Relaxed structures: amorphous Fe75B15C10

A learned potential made each cell by melting and quenching, and DFT then relaxed it at 0 K.

A cell of the glass, with its volume free (B16C10Fe77), relaxed in r2SCAN:
103
Lattice="10.16 0 0 0 10.16 0 0 0 10.16" pbc="T T T"
Fe 7.041 6.417 0.028
Fe 7.333 0.524 0.052
Fe 8.393 4.165 0.079
B 6.845 2.639 0.182
Fe 4.508 10.124 0.22
B 5.208 3.271 0.342
Fe 0.439 5.046 0.296
B 3.818 2.18 0.379
B 6.762 8.547 0.361
B 5.04 5.241 0.453
Fe 5.016 7.487 0.828
Fe 8.771 8.66 0.797
Fe 2.934 5.735 0.93
B 9.171 0.7 0.998
Fe 0.842 10.058 1.035
Fe 1.868 3.223 1.05
Fe 0.874 7.484 1.137
B 9.184 6.633 1.274
Fe 2.943 8.59 1.308
Fe 6.479 4.297 1.588
Fe 5.548 1.636 1.653
B 9.998 3.637 1.802
Fe 2.825 1.186 1.933
Fe 8.17 2.335 1.856
Fe 4.026 3.617 2.027
Fe 6.516 9.543 2.22
Fe 8.585 5.07 2.326
Fe 7.364 7.274 2.364
Fe 0.891 5.423 2.541
Fe 0.316 1.712 2.551
Fe 4.727 5.934 2.629
C 4.183 7.861 2.559
C 2.808 5.103 2.753
Fe 8.833 10.014 2.913
Fe 4.261 9.805 3.084
C 4.209 1.698 3.216
C 5.505 4.256 3.242
Fe 9.799 7.682 3.248
Fe 1.469 9.593 3.307
Fe 2.554 7.255 3.489
Fe 1.923 3.376 3.613
B 8.649 1.735 3.834
Fe 7.211 3.456 3.808
Fe 6.573 1.176 3.914
Fe 5.465 7.751 3.985
Fe 9.619 3.607 4.089
Fe 4.654 3.021 4.425
Fe 8.268 5.912 4.513
B 5.656 9.647 4.622
Fe 3.248 5.141 4.663
Fe 7.697 8.729 4.664
Fe 2.833 1.349 4.77
Fe 0.736 5.909 4.787
Fe 5.963 5.2 4.869
Fe 0.34 1.451 5.03
C 1.618 10.057 5.172
Fe 3.459 9.041 5.346
B 6.739 6.998 5.493
Fe 0.927 8.27 5.474
B 6.266 2.855 5.566
C 3.216 3.43 5.63
B 2.492 6.873 5.67
Fe 8.066 1.785 5.823
B 9.541 4.914 5.94
Fe 5.184 1.026 5.993
Fe 1.273 3.734 6.031
Fe 4.602 6.682 6.117
B 9.451 3.183 6.243
Fe 8.837 7.192 6.431
Fe 5.823 8.726 6.447
Fe 7.591 4.214 6.563
C 7.72 8.939 6.664
Fe 9.278 9.989 6.689
Fe 4.93 3.93 6.88
Fe 1.691 0.114 7.073
Fe 2.947 5.187 7.149
Fe 0.818 6.131 7.119
B 6.45 2.455 7.246
Fe 3.005 2.354 7.251
Fe 3.019 7.924 7.436
Fe 6.66 6.28 7.489
Fe 0.308 1.979 7.59
Fe 6.833 0.327 7.677
Fe 0.4 8.325 7.85
Fe 4.042 10.135 7.88
Fe 9.497 4.379 8.009
Fe 8.047 2.27 8.566
Fe 7.928 8.5 8.558
Fe 1.508 3.908 8.662
C 7.901 5.246 8.662
Fe 4.464 6.198 8.826
Fe 5.548 8.327 8.757
Fe 5.246 1.847 8.88
Fe 6.24 4.222 8.945
Fe 9.722 0.182 9.083
Fe 1.934 6.639 9.217
Fe 9.324 6.646 9.219
Fe 2.237 1.447 9.345
Fe 3.688 3.949 9.342
Fe 2.069 9.222 9.343
C 3.718 8.187 9.504
C 0.219 8.538 9.758
Fe 10.082 2.396 10.115

A cell of the glass, with its volume free (B14C10Fe73), relaxed in r2SCAN:
97
Lattice="9.9801 0 0 0 9.9801 0 0 0 9.9801" pbc="T T T"
Fe 7.748 0.346 0.077
Fe 2.943 1.283 0.436
Fe 0.905 6.353 0.489
Fe 8.1 6.759 0.513
C 9.237 5.264 0.601
Fe 0.269 1.065 0.729
Fe 2.626 4.142 0.663
Fe 1.935 8.939 0.66
Fe 5.715 3.824 0.758
Fe 5.541 6.351 0.793
Fe 9.525 8.532 0.829
Fe 5.48 1.011 0.951
Fe 0.058 3.588 0.998
Fe 4.341 8.869 1.101
C 1.658 2.489 1.289
Fe 7.794 2.417 1.462
Fe 6.894 8.687 1.597
Fe 3.103 6.918 1.716
Fe 7.741 4.841 1.89
C 6.975 0.557 2.13
B 1.846 5.393 2.105
C 6.94 6.749 2.112
B 3.643 0.511 2.25
C 0.682 9.516 2.166
Fe 4.153 2.531 2.323
Fe 8.837 0.235 2.561
Fe 1.721 1.09 2.692
B 6.273 3.561 2.737
Fe 9.893 5.355 2.705
Fe 4.086 4.974 2.76
Fe 0.821 7.65 2.784
Fe 1.991 3.524 3.141
Fe 9.612 2.467 3.246
Fe 8.416 7.441 3.216
Fe 5.368 7.611 3.153
Fe 5.239 0.08 3.442
Fe 3.042 8.839 3.468
Fe 6.408 5.537 3.606
C 3.646 6.913 3.579
Fe 6.977 1.73 3.706
Fe 2.094 5.936 4.1
Fe 7.898 3.768 4.27
B 8.476 5.723 4.332
Fe 0.456 9.723 4.252
Fe 5.135 3.312 4.416
Fe 7.472 9.312 4.436
Fe 3.257 1.348 4.575
B 0.076 6.543 4.639
Fe 0.271 4.384 4.872
Fe 4.606 6.175 5.064
B 5.477 8.668 5.067
Fe 0.953 2.099 5.24
Fe 7.021 7.198 5.374
Fe 1.795 7.914 5.356
Fe 2.742 3.997 5.54
B 6.858 2.627 5.682
Fe 5.854 0.782 5.797
Fe 8.617 1.041 6.039
Fe 9.4 8.255 6.032
Fe 6.395 4.791 6.052
Fe 3.705 9.384 6.091
Fe 8.693 5.799 6.372
C 4.359 4.811 6.496
Fe 1.172 0.029 6.579
Fe 0.992 5.837 6.641
Fe 4.72 2.88 6.675
Fe 8.873 3.426 6.686
Fe 3.254 6.457 6.93
B 1.109 3.514 6.958
Fe 5.414 7.782 7.006
C 4.358 1.009 7.149
Fe 2.57 1.801 7.207
B 0.284 1.891 7.297
Fe 7.557 9.155 7.315
C 7.474 4.767 7.64
Fe 6.784 2.938 7.729
C 3.707 8.147 7.706
Fe 1.809 8.275 8.041
Fe 2.838 4.376 8.077
Fe 5.343 5.17 8.183
Fe 7.307 6.676 8.152
Fe 5.98 0.773 8.287
Fe 9.668 7.304 8.36
B 1.661 6.229 8.54
Fe 9.646 9.892 8.477
Fe 0.222 4.698 8.712
Fe 3.774 9.773 8.693
B 1.733 0.347 8.91
Fe 8.809 2.191 8.923
Fe 1.37 2.569 9.084
Fe 4.42 2.633 9.153
B 8.111 8.439 9.249
Fe 3.505 6.889 9.342
Fe 5.951 8.424 9.347
Fe 7.796 4.358 9.471
B 6.714 2.283 9.651
B 4.231 4.885 9.776

A cell of the glass, with its volume free (B16C10Fe77), relaxed in r2SCAN:
103
Lattice="10.1779 0 0 0 10.1779 0 0 0 10.1779" pbc="T T T"
Fe 1.21 4.609 0.008
B 7.252 5.141 0.104
B 0.06 0.526 0.189
Fe 5.421 2.72 0.196
Fe 7.703 3.258 0.355
Fe 5.207 5.27 0.547
Fe 10.145 6.742 0.516
Fe 5.071 7.8 0.475
Fe 7.891 0.937 0.699
Fe 5.128 0.288 0.855
Fe 9.098 8.977 0.972
Fe 1.396 1.988 1.073
Fe 7.795 6.866 1.057
Fe 2.94 9.219 1.128
Fe 3.152 4.262 1.296
Fe 9.433 4.639 1.453
B 3.187 1.009 1.632
B 9.947 0.684 1.845
B 1.517 5.85 1.809
B 5.047 3.587 2.102
Fe 3.423 6.933 2.125
Fe 6.851 4.616 2.238
Fe 1.169 7.953 2.233
Fe 6.725 9.305 2.202
B 4.664 8.668 2.334
Fe 6.347 1.867 2.393
Fe 8.973 2.542 2.404
Fe 5.965 6.945 2.564
B 10.025 9.355 2.759
Fe 1.419 4.034 2.915
Fe 3.478 2.476 2.993
Fe 1.622 0.386 3.064
Fe 4.536 0.306 3.211
C 7.735 6.137 3.169
Fe 4.358 5.131 3.306
Fe 9.889 6.092 3.325
Fe 8.398 7.975 3.327
Fe 8.528 0.397 3.367
C 9.801 4.015 3.547
C 4.407 7.003 3.862
B 7.529 2.276 4.019
Fe 3.028 8.689 4.06
Fe 5.715 3.446 4.214
Fe 2.06 6.414 4.179
Fe 8.095 4.462 4.336
Fe 5.656 8.483 4.415
B 3.119 0.608 4.538
Fe 6.551 0.484 4.655
Fe 0.363 8.883 4.675
Fe 9.434 2.403 4.783
Fe 6.33 6.153 4.806
Fe 1.695 2.126 4.903
Fe 3.003 4.113 4.884
C 0.34 0.763 5.296
Fe 0.386 4.469 5.342
Fe 4.214 2.001 5.487
Fe 8.068 8.314 5.719
Fe 0.004 6.819 5.784
Fe 4.089 6.923 5.774
B 1.935 7.868 5.951
Fe 8.798 0.476 6.081
Fe 6.905 2.522 6.078
B 6.772 4.547 6.097
Fe 4.439 9.74 6.072
Fe 2.006 10.167 6.126
C 5.669 1.068 6.248
C 1.734 3.554 6.27
Fe 4.693 4.204 6.557
Fe 2.362 5.668 6.654
Fe 7.981 6.12 6.829
B 5.865 5.885 6.904
Fe 8.719 3.753 6.963
Fe 0.26 1.868 7.099
C 9.817 5.405 7.135
Fe 5.97 7.987 7.076
Fe 0.291 8.922 7.211
Fe 6.79 0.072 7.387
Fe 2.734 2.385 7.357
C 8.44 9.209 7.357
B 3.314 0.425 7.782
Fe 2.955 8.407 7.828
Fe 5.096 1.945 7.921
Fe 0.92 4.155 7.904
Fe 0.766 6.681 8.224
Fe 6.388 4.258 8.347
Fe 4.275 6.174 8.308
Fe 7.68 2.121 8.442
C 2.31 5.515 8.631
Fe 8.755 7.755 8.677
C 4.929 7.907 8.743
Fe 9.06 0.17 8.778
Fe 1.453 0.607 8.781
Fe 4.788 9.744 8.766
Fe 3.579 4.004 8.975
Fe 6.594 6.593 8.971
Fe 8.966 5.147 9.098
B 1.737 2.702 9.219
B 6.305 0.887 9.37
Fe 9.822 2.576 9.625
Fe 0.91 8.705 9.714
Fe 6.963 9.01 9.742
Fe 3.399 1.532 9.775
Fe 2.534 6.693 10.174
